Relaxed structures from a DFT study of interstitial H in amorphous Ga-Zn oxide (Ga:Zn = 5:1)

They can include metastable forms and reference structures, such as a clean host or a free molecule. Learned potentials proposed many of the starting structures, and made any amorphous part.

A periodic cell (Ga60HO102Zn12, charge -1), relaxed in HSE06:
175
Lattice="12.8269 0 0 0 12.8269 0 0 0 12.8269" pbc="T T T"
O 5.44 5.995 0.106
Ga 4.982 12.697 0.069
O 2.408 8.662 0.195
Ga 1.51 4.082 0.315
O 10.37 8.908 0.275
O 7.986 5.211 0.46
Ga 8.498 9.137 0.458
O 6.726 2.674 0.736
Ga 3.834 9.738 0.662
O 0.015 10.379 0.846
Ga 6.209 4.461 0.936
Ga 1.298 11.801 0.883
O 3.641 0.734 0.985
O 12.49 4.8 0.985
O 12.742 7.65 1.105
O 11.252 1.211 1.226
Ga 5.773 7.565 1.25
Ga 3.586 2.49 1.29
Ga 10.997 10.381 1.279
O 2.2 5.558 1.366
O 6.153 12.354 1.407
Ga 1.198 9.048 1.535
Ga 0.201 1.859 1.595
O 2.466 10.709 1.734
O 7.463 8.163 1.755
O 1.885 2.925 1.948
O 4.611 3.909 1.949
O 9.208 10.264 1.926
Zn 6.949 1.196 2.004
Ga 8.763 4.771 2.048
Ga 0.683 6.319 2.083
O 9.932 3.38 2.225
O 4.875 9.386 2.171
O 0.868 0.179 2.278
O 8.679 0.303 2.296
Ga 11.497 4.389 2.507
Ga 3.642 5.407 2.481
O 10.139 5.893 2.513
O 4.849 6.739 2.624
Ga 10.048 1.524 2.684
Zn 5.499 11.157 2.739
O 7.083 4.598 2.782
O 1.594 7.857 2.998
O 12.406 2.834 3.101
O 11.608 10.73 3.108
Ga 8.626 11.542 3.099
O 5.839 1.992 3.515
Ga 7.739 8.843 3.465
O 12.555 5.633 3.55
Ga 12.501 12.249 3.578
Zn 2.618 12.784 3.642
O 7.147 10.629 3.683
Zn 4.663 8.32 3.764
Zn 1.76 3.421 3.948
Ga 10.66 6.894 3.938
O 11.268 0.697 3.959
O 4.251 11.836 4.05
Ga 6.269 3.689 4.136
O 9.417 8.343 4.092
H 5.48 1.413 4.203
O 2.991 5.044 4.194
O 11.914 8.225 4.2
O 2.772 1.782 4.414
Ga 10.72 9.711 4.463
O 6.473 8.158 4.599
Ga 0.829 7.818 4.671
O 9.508 11.155 4.693
Ga 8.774 2.017 4.754
O 1.035 12.107 4.803
Ga 11.999 2.162 4.972
O 3.651 7.712 5.244
O 0.436 3.485 5.404
O 5.532 4.816 5.417
O 10.654 5.734 5.403
Ga 3.98 5.891 5.523
O 10.342 2.764 5.602
O 7.346 3.073 5.64
Ga 12.443 5.103 5.734
Ga 4.886 11.82 5.734
O 1.408 9.228 5.774
O 8.439 0.506 5.876
O 0.755 6.535 6.016
O 5.027 0.841 6.077
Ga 3.427 1.766 6.084
Ga 8.309 11.286 6.112
Ga 7.05 8.058 6.315
O 11.242 9.81 6.3
O 12.145 0.925 6.462
O 7.742 6.354 6.508
Ga 3.163 9.018 6.47
Ga 0.829 12.757 6.51
O 8.394 9.306 6.611
O 6.502 11.323 6.567
Zn 6.824 1.187 6.741
Ga 7.08 4.599 6.749
O 4.058 10.552 6.755
Zn 10.338 0.334 6.892
Ga 9.564 6 6.909
Ga 0.118 9.791 6.946
O 2.302 0.751 7.18
O 3.265 3.051 7.386
Ga 10.281 3.222 7.367
O 11.783 4.309 7.432
O 4.069 5.985 7.387
Ga 10.002 8.942 7.436
O 5.724 8.499 7.517
O 8.901 4.405 7.58
O 9.413 11.606 7.583
O 0.707 11.351 7.697
Zn 1.215 7.181 7.847
O 10.377 7.251 7.822
O 2.896 8.208 8.087
Ga 5.794 10.356 8.075
Ga 4.225 4.361 8.165
O 9.987 1.696 8.308
O 6.1 4.209 8.295
O 0.038 8.697 8.386
O 6.982 0.837 8.58
Ga 4.557 7.547 8.661
Ga 2.339 1.766 8.77
O 1.122 5.603 8.882
Ga 12.751 4.231 8.984
O 10.117 9.521 9.241
Ga 8.886 10.92 9.189
O 4.806 11.524 9.192
O 7.263 10.147 9.252
Ga 8.599 1.11 9.358
Ga 1.124 11.472 9.522
Zn 5.425 0.47 9.64
O 0.965 2.797 9.586
O 1.421 0.404 9.796
O 3.898 1.714 9.788
Ga 11.834 9.215 9.804
O 3.525 4.435 9.876
O 5.511 6.435 9.938
Ga 6.572 4.88 9.995
O 4.919 8.915 10.07
O 11.413 4.384 10.164
O 12.284 10.99 10.214
O 2.207 10.234 10.296
O 9.029 12.354 10.301
O 8.244 2.539 10.421
Zn 9.574 3.919 10.427
O 8.265 5.385 10.391
Ga 2.105 5.502 10.405
Ga 4.012 10.48 10.452
O 2.961 7.041 10.847
Zn 6.816 9.212 10.919
Ga 0.5 1.525 11.037
Ga 4.173 3.08 10.968
O 11.496 0.999 11.095
O 12.578 8.222 11.119
O 5.918 3.622 11.2
Zn 1.699 8.536 11.237
Ga 4.697 7.07 11.514
O 5.902 0.752 11.55
O 0.869 5.029 11.648
Ga 11.873 12.072 11.631
Ga 7.158 2.119 11.867
Ga 8.688 6.273 11.943
O 7.981 7.938 11.892
Ga 11.745 4.694 12.006
O 10.574 6.229 12.106
O 4.236 11.105 12.216
Ga 8.746 12.046 12.161
O 0.726 12.606 12.214
O 10.312 3.519 12.28
O 7.772 10.53 12.252
O 8.698 1.011 12.524
Ga 10.432 1.746 12.486
O 3.19 3.322 12.465
O 0.492 2.495 12.631
Ga 11.567 7.684 12.558
O 5.156 8.51 12.595
O 10.508 11.606 12.712

A periodic cell (Ga60HO102Zn12, charge -1), relaxed in r2SCAN:
175
Lattice="12.8269 0 0 0 12.8269 0 0 0 12.8269" pbc="T T T"
O 5.375 5.992 0.003
O 8.212 5.068 0.06
Ga 1.591 4.047 0.301
Ga 6.41 4.485 0.27
O 2.469 8.676 0.271
Ga 5.034 12.716 0.29
Ga 8.433 8.937 0.407
O 6.678 2.682 0.706
O 10.262 8.814 0.735
O 12.482 4.835 0.921
Ga 3.906 9.718 0.85
O 0.029 10.325 0.908
Ga 1.294 11.73 0.869
O 11.299 0.976 1.062
O 12.784 7.637 1.109
Ga 5.822 7.334 1.3
Ga 11.017 10.48 1.311
O 3.727 0.696 1.352
O 2.223 5.524 1.356
Ga 0.254 1.799 1.465
Ga 3.621 2.484 1.532
O 6.362 12.521 1.545
Ga 1.227 9.015 1.609
O 9.28 11.176 1.639
O 7.468 8.141 1.806
O 2.465 10.716 1.834
Ga 8.661 4.881 1.877
O 1.83 2.913 1.977
O 6.849 5.049 2.142
Ga 0.668 6.258 2.06
O 0.896 0.169 2.233
Zn 7.034 1.399 2.157
O 9.681 3.404 2.347
Ga 11.362 4.434 2.37
O 10.077 5.959 2.355
O 4.942 9.533 2.376
O 4.538 3.801 2.474
Ga 10.451 1.672 2.585
Ga 3.566 5.412 2.584
O 12.094 2.76 2.743
O 4.754 6.773 2.683
Zn 5.659 11.272 2.859
O 1.624 7.777 3.018
O 8.799 0.849 3.116
O 11.617 10.747 3.153
Ga 8.801 11.803 3.281
O 12.438 5.615 3.478
Ga 7.733 8.877 3.534
Zn 2.759 12.815 3.489
Ga 6.137 4.128 3.624
Ga 12.589 12.243 3.585
O 7.346 10.695 3.686
O 6.811 2.415 3.788
Zn 4.695 8.363 3.844
Ga 10.672 6.886 3.862
O 9.472 8.427 3.941
O 11.365 0.705 3.983
Zn 1.786 3.38 3.962
O 4.345 11.903 4.11
O 2.73 5.155 4.238
O 11.938 8.22 4.198
O 2.889 1.81 4.352
H 7.671 5.856 4.451
Ga 10.775 9.705 4.532
O 7.736 4.901 4.583
Ga 0.838 7.763 4.682
O 6.552 8.072 4.679
Ga 8.308 1.938 4.809
O 9.619 11.186 4.83
O 1.122 12.149 4.786
O 0.263 3.402 5.132
Ga 11.833 2.078 5.205
O 5.28 4.731 5.285
O 3.668 7.736 5.3
O 10.036 2.567 5.432
O 10.617 5.797 5.366
Ga 3.793 5.886 5.571
Ga 12.361 5.061 5.69
O 8.204 0.387 5.838
O 1.387 9.185 5.784
Ga 4.876 11.862 5.826
O 0.757 6.453 5.997
Ga 3.466 1.77 6.057
Ga 8.288 11.249 6.178
O 4.98 0.802 6.384
O 7.625 2.942 6.411
Ga 6.838 4.656 6.398
O 11.232 9.718 6.389
Ga 7.058 8.013 6.46
Ga 3.137 9.055 6.506
Ga 0.83 12.723 6.5
O 12.072 0.825 6.586
O 8.432 9.252 6.637
O 6.47 11.196 6.587
O 3.995 10.599 6.837
O 7.649 6.302 6.877
Zn 10.21 0.4 6.956
Zn 6.765 1.234 6.986
Ga 9.574 5.732 7.022
Ga 0.122 9.733 6.997
O 2.253 0.81 7.134
Ga 9.532 3.353 7.131
O 11.778 4.138 7.241
O 3.21 3.078 7.363
O 3.976 5.968 7.424
Ga 10.001 8.774 7.495
O 5.665 8.514 7.579
O 0.859 11.278 7.649
O 9.32 11.687 7.687
Zn 1.202 7.125 7.826
O 10.329 7.084 7.895
O 2.853 8.223 8.123
Ga 5.752 10.368 8.127
O 9.719 1.843 8.236
O 6.054 4.227 8.204
Ga 4.197 4.331 8.198
O 0.035 8.623 8.434
Ga 2.373 1.799 8.733
Ga 4.497 7.506 8.653
O 6.94 0.669 8.767
Ga 12.676 4.149 8.804
O 1.08 5.542 8.841
O 10.102 9.468 9.271
O 7.256 10.107 9.263
Ga 8.89 10.897 9.285
O 4.772 11.469 9.321
Ga 8.593 0.977 9.431
O 0.948 2.778 9.517
Ga 1.255 11.448 9.472
O 1.536 0.388 9.78
Zn 5.339 0.432 9.753
O 3.935 1.79 9.809
Ga 6.588 4.951 9.831
Ga 11.844 9.249 9.82
O 3.53 4.428 9.934
O 5.502 6.471 9.915
O 12.345 11.039 10.014
O 11.431 4.365 10.102
O 8.368 5.289 10.094
Ga 2.086 5.509 10.348
O 4.898 8.87 10.268
Zn 9.646 3.758 10.373
O 2.233 10.24 10.424
O 9.018 12.285 10.47
O 8.359 2.357 10.626
Ga 4.033 10.475 10.652
O 2.908 7.07 10.834
Ga 0.539 1.521 10.944
Zn 6.83 9.201 10.911
O 11.53 0.975 10.992
Ga 4.249 3.112 11.049
O 5.999 3.78 11.221
O 12.518 8.406 11.269
Zn 1.667 8.545 11.342
Ga 4.666 7.221 11.489
Ga 11.943 12.041 11.485
O 0.936 4.979 11.639
Ga 8.852 6.229 11.608
O 5.802 0.772 11.674
O 8.028 7.838 11.773
Ga 11.827 4.713 11.92
Ga 7.277 1.852 12.013
O 10.679 6.294 11.972
O 0.759 12.549 12.184
O 10.447 3.459 12.288
O 7.747 10.39 12.319
Ga 10.445 1.669 12.387
O 4.296 11.13 12.412
O 10.65 11.246 12.405
Ga 8.864 11.837 12.498
O 0.625 2.448 12.556
O 3.386 3.306 12.653
Ga 11.506 7.765 12.677
O 8.758 0.85 12.791
O 5.19 8.486 12.796

A periodic cell (Ga60HO102Zn12, charge -1), relaxed in HSE06:
175
Lattice="12.8269 0 0 0 12.8269 0 0 0 12.8269" pbc="T T T"
O 8.223 5.076 0.067
Ga 1.582 4.049 0.308
Ga 6.428 4.486 0.262
O 2.46 8.689 0.267
Ga 5.034 12.713 0.281
Ga 8.437 8.936 0.401
O 6.692 2.682 0.692
O 10.265 8.818 0.723
Ga 3.899 9.719 0.846
O 12.481 4.837 0.914
O 0.024 10.331 0.934
Ga 1.29 11.732 0.889
O 11.301 0.983 1.072
O 12.788 7.64 1.096
O 3.731 0.713 1.309
Ga 5.817 7.341 1.287
Ga 11.014 10.479 1.314
O 2.215 5.517 1.371
Ga 0.257 1.8 1.472
Ga 3.615 2.489 1.514
Ga 1.227 9.019 1.607
O 9.283 11.175 1.634
O 6.341 12.526 1.554
O 7.461 8.15 1.794
O 2.459 10.708 1.832
Ga 8.665 4.874 1.88
O 1.833 2.91 1.98
O 6.857 5.023 2.139
Ga 0.666 6.27 2.056
O 0.888 0.168 2.247
Zn 7.029 1.4 2.154
O 9.691 3.405 2.343
Ga 11.369 4.44 2.365
O 10.073 5.952 2.366
O 4.931 9.531 2.368
O 4.533 3.791 2.476
Ga 10.455 1.68 2.589
Ga 3.569 5.401 2.583
O 12.096 2.768 2.733
O 4.759 6.76 2.666
Zn 5.646 11.267 2.863
O 1.605 7.787 3.017
O 8.804 0.847 3.115
O 11.602 10.762 3.162
Ga 8.796 11.802 3.269
O 12.432 5.631 3.462
Ga 7.738 8.877 3.523
Ga 6.139 4.119 3.62
Ga 12.575 12.252 3.592
Zn 2.732 12.806 3.557
O 7.346 10.691 3.666
O 6.811 2.41 3.788
Zn 4.713 8.344 3.834
Ga 10.677 6.885 3.86
O 9.473 8.427 3.931
O 11.371 0.727 3.986
Zn 1.785 3.38 3.97
O 4.336 11.896 4.125
O 2.744 5.15 4.239
O 11.93 8.226 4.197
O 2.867 1.804 4.39
H 7.673 5.844 4.451
Ga 10.765 9.707 4.529
O 7.735 4.893 4.579
Ga 0.825 7.771 4.679
O 6.566 8.076 4.675
Ga 8.301 1.925 4.804
O 9.603 11.181 4.82
O 1.097 12.153 4.804
O 0.239 3.416 5.12
Ga 11.821 2.091 5.217
O 5.289 4.739 5.274
O 3.68 7.736 5.297
O 10.02 2.556 5.437
O 10.624 5.806 5.368
Ga 3.805 5.89 5.562
Ga 12.359 5.069 5.705
O 8.187 0.383 5.832
O 1.388 9.18 5.791
Ga 4.874 11.848 5.835
O 0.752 6.461 5.989
Ga 3.46 1.76 6.083
Ga 8.287 11.25 6.174
O 4.967 0.786 6.388
O 7.611 2.94 6.407
Ga 6.838 4.658 6.391
O 11.235 9.717 6.381
Ga 7.07 8.011 6.453
Ga 3.139 9.043 6.505
Ga 0.818 12.735 6.517
O 12.066 0.836 6.588
O 8.438 9.25 6.632
O 6.471 11.189 6.585
O 4.003 10.58 6.836
O 7.655 6.299 6.857
Zn 10.209 0.409 6.972
Zn 6.756 1.222 6.981
Ga 9.58 5.73 7.017
Ga 0.122 9.74 6.993
Ga 9.488 3.342 7.121
O 2.237 0.817 7.156
O 11.795 4.157 7.25
O 3.227 3.063 7.386
O 3.981 5.962 7.411
Ga 10.006 8.778 7.488
O 5.683 8.508 7.579
O 0.841 11.286 7.656
O 9.322 11.687 7.675
Zn 1.197 7.122 7.824
O 10.31 7.089 7.893
O 2.866 8.205 8.115
Ga 5.764 10.36 8.127
O 9.695 1.847 8.237
O 6.053 4.242 8.201
Ga 4.199 4.338 8.198
O 0.032 8.629 8.423
Ga 4.511 7.502 8.64
O 6.933 0.683 8.768
Ga 2.374 1.803 8.754
Ga 12.677 4.158 8.814
O 1.078 5.55 8.857
O 10.117 9.482 9.255
O 7.272 10.106 9.252
Ga 8.899 10.901 9.272
O 4.791 11.458 9.323
Ga 8.579 0.98 9.436
O 0.941 2.775 9.52
Ga 1.257 11.454 9.476
O 1.531 0.39 9.796
Zn 5.337 0.429 9.761
O 3.925 1.788 9.838
Ga 6.585 4.953 9.831
Ga 11.851 9.254 9.812
O 3.524 4.431 9.926
O 5.493 6.468 9.908
O 12.357 11.036 10.027
O 11.431 4.365 10.107
O 8.36 5.288 10.107
O 4.911 8.867 10.266
Zn 9.643 3.759 10.382
Ga 2.086 5.512 10.357
O 2.247 10.242 10.404
O 9.02 12.284 10.456
O 8.354 2.353 10.633
Ga 4.043 10.467 10.649
O 2.907 7.064 10.851
Zn 6.849 9.199 10.896
O 11.541 0.968 11.007
Ga 0.538 1.527 10.95
Ga 4.242 3.132 11.051
O 5.988 3.794 11.218
O 12.515 8.412 11.261
Zn 1.67 8.554 11.337
Ga 4.666 7.219 11.483
Ga 11.961 12.038 11.496
O 0.937 4.968 11.639
Ga 8.857 6.231 11.611
O 5.83 0.747 11.674
O 8.039 7.838 11.77
Ga 11.825 4.716 11.919
Ga 7.291 1.829 12.02
O 10.682 6.299 11.97
O 0.769 12.539 12.199
O 10.457 3.449 12.28
O 7.764 10.387 12.311
Ga 10.456 1.664 12.395
O 4.3 11.123 12.407
O 10.662 11.254 12.411
Ga 8.879 11.829 12.487
O 0.634 2.439 12.566
O 3.379 3.327 12.65
Ga 11.51 7.77 12.67
O 8.773 0.837 12.78
O 5.404 5.998 12.819
O 5.171 8.48 12.793

A periodic cell (Ga60O102Zn12), relaxed in r2SCAN:
174
Lattice="12.8269 0 0 0 12.8269 0 0 0 12.8269" pbc="T T T"
O 8.604 0.879 0.006
O 5.351 6.021 0.082
Ga 1.58 4.059 0.22
O 8.038 5.127 0.233
O 2.435 8.678 0.201
Ga 4.979 12.717 0.203
Ga 8.41 8.992 0.418
O 6.604 2.74 0.664
Ga 6.212 4.541 0.787
O 10.235 8.838 0.754
Ga 3.849 9.769 0.751
Ga 1.258 11.75 0.772
O 12.492 4.83 0.921
O 12.823 10.347 0.914
O 11.259 1.085 1.041
O 12.746 7.643 1.073
O 2.261 5.543 1.263
Ga 5.744 7.543 1.283
Ga 10.982 10.506 1.317
O 3.728 0.71 1.359
Ga 0.237 1.829 1.41
Ga 3.617 2.513 1.419
O 6.329 12.426 1.4
Ga 1.198 9.038 1.536
O 2.464 10.759 1.733
O 9.233 11.163 1.663
O 7.44 8.201 1.817
O 1.837 2.94 1.923
Ga 8.72 4.875 1.929
Zn 7.027 1.317 1.956
Ga 0.726 6.285 1.96
O 0.882 0.191 2.133
O 4.644 3.895 2.174
O 4.927 9.484 2.263
O 9.751 3.42 2.437
Ga 11.415 4.415 2.378
O 10.157 5.972 2.355
O 6.983 4.981 2.51
Ga 3.606 5.431 2.508
Ga 10.483 1.663 2.62
O 4.763 6.809 2.652
O 12.181 2.76 2.833
Zn 5.629 11.262 2.783
O 1.616 7.823 2.949
O 8.803 0.882 3.088
O 11.604 10.767 3.16
Ga 8.747 11.832 3.272
Zn 2.885 0.054 3.367
O 12.62 5.541 3.409
Ga 12.668 12.227 3.511
O 6.508 2.096 3.643
Ga 7.69 8.923 3.552
O 7.293 10.735 3.669
Ga 6.229 3.915 3.829
Ga 10.58 7.028 3.791
Zn 4.724 8.378 3.831
O 9.454 8.53 3.932
O 11.426 0.656 3.957
Zn 1.752 3.366 3.955
O 4.41 11.939 4.105
O 2.83 5.086 4.179
O 11.913 8.244 4.211
O 2.883 1.836 4.339
Ga 8.198 1.984 4.635
Ga 0.868 7.884 4.617
Ga 10.758 9.804 4.559
O 6.55 8.091 4.707
O 1.239 12.128 4.667
O 9.571 11.288 4.847
O 7.782 3.814 4.971
Ga 11.854 2.014 5.17
O 10.688 5.756 5.191
O 3.628 7.742 5.228
O 0.224 3.442 5.343
O 5.427 4.815 5.327
Ga 12.505 5.202 5.265
O 10.079 2.443 5.436
Ga 3.871 5.897 5.509
O 1.41 9.267 5.743
O 7.994 0.589 5.826
Ga 5.009 11.949 5.809
O 0.779 6.529 5.907
Ga 3.53 1.794 6.028
Ga 8.308 11.555 6.196
O 5.085 0.909 6.396
Ga 7.18 7.905 6.441
Ga 3.177 9.082 6.442
O 11.272 9.852 6.389
Ga 1.025 12.664 6.386
O 12.275 0.797 6.566
Ga 7.013 4.515 6.555
O 8.478 9.181 6.642
O 6.552 11.231 6.612
O 7.988 6.152 6.741
O 4.137 10.572 6.738
Ga 9.889 5.854 6.877
Ga 0.166 9.759 7.002
O 2.39 0.748 7.102
Zn 6.829 1.432 7.15
Ga 9.732 2.828 7.203
O 3.09 3.129 7.255
O 3.796 6.015 7.37
Zn 10.816 12.825 7.439
O 7.977 3.158 7.499
O 10.917 4.294 7.484
O 5.751 8.386 7.549
Ga 10.045 8.838 7.473
O 0.864 11.322 7.642
O 9.361 11.665 7.733
Zn 1.237 7.159 7.765
O 10.633 7.18 7.762
Ga 4.052 4.383 8.125
O 5.893 4.367 8.145
O 2.852 8.291 8.068
Ga 5.775 10.298 8.061
O 10.049 1.494 8.427
O 0.088 8.68 8.452
Ga 2.237 1.858 8.62
Ga 4.474 7.521 8.634
O 0.859 5.575 8.747
Ga 12.384 4.263 8.778
O 6.979 0.636 8.851
O 4.764 11.443 9.229
O 0.696 2.837 9.303
O 10.079 9.431 9.271
O 7.207 10.047 9.286
Ga 8.83 10.824 9.323
Ga 8.652 0.896 9.5
Ga 1.165 11.537 9.494
Zn 5.263 0.418 9.668
O 1.347 0.505 9.695
O 3.814 1.758 9.657
Ga 6.495 4.909 9.825
Ga 11.831 9.288 9.801
O 3.358 4.385 9.852
O 5.388 6.414 9.934
O 12.219 11.124 9.944
O 11.302 4.401 10.188
O 8.247 5.313 10.185
Ga 1.935 5.497 10.249
O 4.803 8.843 10.17
O 2.151 10.29 10.383
Zn 9.522 3.839 10.463
Ga 3.968 10.468 10.533
O 9.024 12.198 10.51
O 8.45 2.298 10.675
Ga 0.35 1.647 10.831
O 2.806 7.035 10.772
Ga 4.152 3.043 10.922
O 11.391 1.043 11.023
O 5.931 3.582 11.011
Zn 6.712 9.198 10.968
O 12.464 8.439 11.259
Zn 1.621 8.554 11.272
Ga 4.564 7.155 11.478
Ga 11.834 12.104 11.464
O 5.629 0.873 11.604
O 0.839 4.997 11.592
Ga 8.702 6.224 11.742
Ga 7.033 2.093 11.835
O 7.967 7.87 11.815
Ga 11.734 4.747 11.982
O 10.566 6.309 12.039
O 0.698 12.529 12.085
O 7.694 10.413 12.322
O 4.239 11.146 12.297
Ga 10.25 1.727 12.41
O 10.334 3.533 12.389
O 0.58 2.475 12.487
O 3.317 3.277 12.534
O 10.598 11.309 12.456
Ga 8.778 11.88 12.53
Ga 11.442 7.789 12.658
O 5.143 8.526 12.654
